Relaxed point defects in CdTlCl3 (Cmcm)

Each is one defect in a periodic cell, named by the atoms that it adds and removes. Nearby atoms may have rearranged, and its site needn't be the most stable one. Unless it was free, the lattice is the bulk crystal's, which may come from another functional.

Na in place of one Cd atom (Cd9Cl30NaTl10, charge -1), relaxed in r2SCAN+rVV10:
50
Lattice="0 0 10.129 -9.7023 -6.5541 0 9.7023 -6.5541 0" pbc="T T T"
Cd -5.864 -6.555 0
Cl -2.016 -11.306 0.412
Cl 2.024 -11.308 0.414
Cl -3.88 -4.841 0.427
Cl 0.003 -4.823 0.44
Cl 3.887 -4.84 0.425
Tl -3.885 -9.778 2.499
Tl 0.008 -9.836 2.466
Tl 3.896 -9.771 2.5
Cl -5.8 -7.264 2.542
Cl -1.918 -7.313 2.524
Cl 1.93 -7.308 2.523
Cl 5.812 -7.255 2.538
Tl -1.932 -3.125 2.509
Tl 1.942 -3.133 2.507
Cl 0.008 -0.727 2.6
Cl -1.969 -11.356 4.609
Cl 1.982 -11.356 4.609
Cl -3.858 -4.824 4.629
Cl 0.004 -4.815 4.633
Cl 3.866 -4.821 4.629
Cd -9.698 -6.553 5.061
Cd -5.807 -6.555 5.062
Cd -1.924 -6.556 5.06
Cd 1.934 -6.554 5.062
Cd 5.815 -6.552 5.059
Cl -3.858 -8.287 5.491
Cl 0.006 -8.296 5.486
Cl 3.868 -8.284 5.492
Cl 1.978 -1.75 5.512
Cl -1.972 -1.75 5.512
Cl 0.003 -12.379 7.521
Tl -1.933 -9.975 7.614
Tl 1.943 -9.982 7.614
Cl -5.801 -5.852 7.582
Cl -1.92 -5.802 7.598
Cl 1.928 -5.798 7.597
Cl 5.808 -5.844 7.578
Tl -3.886 -3.338 7.622
Tl 3.892 -3.329 7.621
Tl 0.003 -3.272 7.654
Cl -3.88 -8.268 9.694
Cl 0.005 -8.286 9.681
Cl 3.89 -8.267 9.693
Cl -2.018 -1.802 9.706
Cl 2.023 -1.801 9.709
Cd -1.94 -6.555 10.126
Cd 1.948 -6.555 10.125
Cd 5.872 -6.553 10.12
Na 0 -0.001 10.126
